Relaxed structures: P63/mmc TaS2(0001) on Pm-3m ScF3(110)

10 cells of TaS2(0001) on 4 of ScF3(110), with [1-100] along [1-10]; the film is strained by −0.9% and −2.9% in the plane and +1.7% along its normal. The learned potential PET-MAD placed the film on the substrate, for up to three pairs of terminations. DFT then relaxed up to 6 Å on each side of the interface, with the rest of the substrate held and the rest of the film rigid, and the same atoms of each slab alone.

The interface (84 F, 40 S, 28 Sc and 20 Ta atoms), relaxed in r2SCAN+rVV10:
172
Lattice="0 5.7015 0 -16.1263 0 0 0 0 44.8" pbc="T T F"
F -12.095 0.717 6.604
F -8.063 0.717 6.604
F -4.032 0.717 6.604
F 0 0.717 6.604
Sc -16.121 0.013 8.292
Sc -12.089 0.013 8.292
Sc -8.058 0.013 8.292
Sc -4.026 0.013 8.292
F -14.106 5.467 8.322
F -10.074 5.467 8.322
F -6.043 5.467 8.322
F -2.011 5.467 8.322
F -12.095 4.084 9.523
F -8.064 4.084 9.523
F -4.032 4.084 9.523
F -0.001 4.084 9.523
F -12.093 1.382 9.697
F -8.062 1.382 9.697
F -4.03 1.382 9.697
F 0.001 1.382 9.697
Sc -16.123 2.854 11.083
F -14.108 2.851 11.109
Sc -12.092 2.854 11.083
F -10.076 2.851 11.109
Sc -8.06 2.854 11.083
F -6.045 2.851 11.109
Sc -4.029 2.854 11.083
F -2.013 2.851 11.109
F -12.095 1.425 12.5
F -8.063 1.425 12.5
F -4.032 1.425 12.5
F 0 1.425 12.5
F -12.095 4.276 12.5
F -8.063 4.276 12.5
F -4.032 4.276 12.5
F 0 4.276 12.5
F -14.111 0 13.925
Sc -12.095 0 13.925
F -10.079 0 13.925
Sc -8.063 0 13.925
F -6.047 0 13.925
Sc -4.032 0 13.925
F -2.016 0 13.925
Sc 0 0 13.925
F -12.095 1.425 15.351
F -8.063 1.425 15.351
F -4.032 1.425 15.351
F 0 1.425 15.351
F -12.095 4.276 15.351
F -8.063 4.276 15.351
F -4.032 4.276 15.351
F 0 4.276 15.351
F -14.111 2.851 16.776
Sc -12.095 2.851 16.776
F -10.079 2.851 16.776
Sc -8.063 2.851 16.776
F -6.047 2.851 16.776
Sc -4.032 2.851 16.776
F -2.016 2.851 16.776
Sc 0 2.851 16.776
F -12.095 1.425 18.201
F -8.063 1.425 18.201
F -4.032 1.425 18.201
F 0 1.425 18.201
F -12.095 4.276 18.201
F -8.063 4.276 18.201
F -4.032 4.276 18.201
F 0 4.276 18.201
F -14.111 0 19.627
Sc -12.095 0 19.627
F -10.079 0 19.627
Sc -8.063 0 19.627
F -6.047 0 19.627
Sc -4.032 0 19.627
F -2.016 0 19.627
Sc 0 0 19.627
F -12.095 1.425 21.052
F -8.063 1.425 21.052
F -4.032 1.425 21.052
F 0 1.425 21.052
F -12.095 4.276 21.052
F -8.063 4.276 21.052
F -4.032 4.276 21.052
F 0 4.276 21.052
Sc -12.089 2.845 22.468
Sc -0.005 2.844 22.466
F -14.111 2.862 22.492
F -10.077 2.855 22.468
Sc -8.06 2.858 22.482
F -6.048 2.866 22.477
Sc -4.037 2.857 22.481
F -2.018 2.854 22.47
F -12.072 1.223 23.706
F -8.05 1.209 23.676
F -4.05 1.209 23.677
F -0.019 1.226 23.712
F -8.058 4.123 24.035
F -4.042 4.117 24.036
F -12.053 4.043 24.06
F -0.039 4.034 24.064
Sc -12.095 0.028 25.25
Sc 0 0.02 25.247
Sc -8.059 0.099 25.291
Sc -4.038 0.093 25.287
F -14.11 5.359 25.325
F -2.025 5.443 25.456
F -10.072 5.451 25.473
F -6.049 5.462 25.519
F -8.09 1.623 26.334
F -3.995 1.607 26.345
F -12.218 1.352 26.523
F -16.018 1.31 26.554
S -6.107 2.838 28.868
S -9.357 2.852 28.903
S -2.86 2.856 28.911
S -7.732 5.688 28.91
S -4.483 5.69 28.915
S -14.172 0.033 28.983
S -10.956 0.012 28.964
S -1.263 0.016 28.97
S -15.775 2.887 28.958
S -12.572 2.884 28.955
Ta -14.173 1.947 30.54
Ta -10.954 1.935 30.513
Ta -7.721 1.924 30.457
Ta -4.495 1.925 30.463
Ta -1.263 1.937 30.52
Ta -9.335 4.718 30.504
Ta -6.109 4.709 30.469
Ta -2.882 4.721 30.512
Ta -15.781 4.746 30.553
Ta -12.563 4.744 30.55
S -7.709 0.015 32.025
S -4.512 0.016 32.03
S -6.111 2.844 32.044
S -14.17 0.034 32.105
S -10.926 0.024 32.078
S -1.29 0.025 32.084
S -9.315 2.846 32.073
S -2.903 2.848 32.08
S -15.793 2.864 32.121
S -12.548 2.862 32.118
S -15.78 1.002 35.045
S -12.554 1.002 35.045
S -9.329 1.002 35.045
S -6.104 1.002 35.045
S -2.878 1.002 35.045
S -14.167 3.853 35.045
S -10.942 3.853 35.045
S -7.716 3.853 35.045
S -4.491 3.853 35.045
S -1.266 3.853 35.045
Ta -14.169 1.957 36.612
Ta -10.944 1.957 36.612
Ta -7.719 1.957 36.612
Ta -4.493 1.957 36.612
Ta -1.268 1.957 36.612
Ta -15.782 4.808 36.612
Ta -12.556 4.808 36.612
Ta -9.331 4.808 36.612
Ta -6.106 4.808 36.612
Ta -2.881 4.808 36.612
S -15.783 0.998 38.19
S -12.558 0.998 38.19
S -9.333 0.998 38.19
S -6.107 0.998 38.19
S -2.882 0.998 38.19
S -14.171 3.849 38.19
S -10.945 3.849 38.19
S -7.72 3.849 38.19
S -4.495 3.849 38.19
S -1.27 3.849 38.19

The strained slab of P63/mmc TaS2(0001) alone (40 S and 20 Ta atoms), relaxed in r2SCAN+rVV10:
60
Lattice="0 5.7015 0 -16.1263 0 0 0 0 22.4" pbc="T T F"
S -14.169 0.041 6.572
S -10.943 0.041 6.572
S -7.718 0.041 6.572
S -4.493 0.041 6.572
S -1.268 0.041 6.572
S -15.781 2.892 6.572
S -12.556 2.892 6.572
S -9.331 2.892 6.572
S -6.106 2.892 6.572
S -2.88 2.892 6.572
Ta -14.168 1.936 8.147
Ta -10.943 1.936 8.147
Ta -7.718 1.936 8.147
Ta -4.492 1.936 8.147
Ta -1.267 1.936 8.147
Ta -15.781 4.787 8.147
Ta -12.556 4.787 8.147
Ta -9.33 4.787 8.147
Ta -6.105 4.787 8.147
Ta -2.88 4.787 8.147
S -14.169 0.042 9.715
S -10.943 0.042 9.715
S -7.718 0.042 9.715
S -4.493 0.042 9.715
S -1.268 0.042 9.715
S -15.781 2.892 9.715
S -12.556 2.892 9.715
S -9.331 2.892 9.715
S -6.106 2.892 9.715
S -2.88 2.892 9.715
S -15.786 0.993 12.692
S -12.561 0.993 12.692
S -9.335 0.993 12.692
S -6.11 0.993 12.692
S -2.885 0.993 12.692
S -14.173 3.843 12.692
S -10.948 3.843 12.692
S -7.723 3.843 12.692
S -4.498 3.843 12.692
S -1.272 3.843 12.692
Ta -14.176 1.948 14.258
Ta -10.95 1.948 14.258
Ta -7.725 1.948 14.258
Ta -4.5 1.948 14.258
Ta -1.275 1.948 14.258
Ta -15.788 4.799 14.258
Ta -12.563 4.799 14.258
Ta -9.338 4.799 14.258
Ta -6.112 4.799 14.258
Ta -2.887 4.799 14.258
S -15.79 0.989 15.837
S -12.564 0.989 15.837
S -9.339 0.989 15.837
S -6.114 0.989 15.837
S -2.889 0.989 15.837
S -14.177 3.84 15.837
S -10.952 3.84 15.837
S -7.726 3.84 15.837
S -4.501 3.84 15.837
S -1.276 3.84 15.837
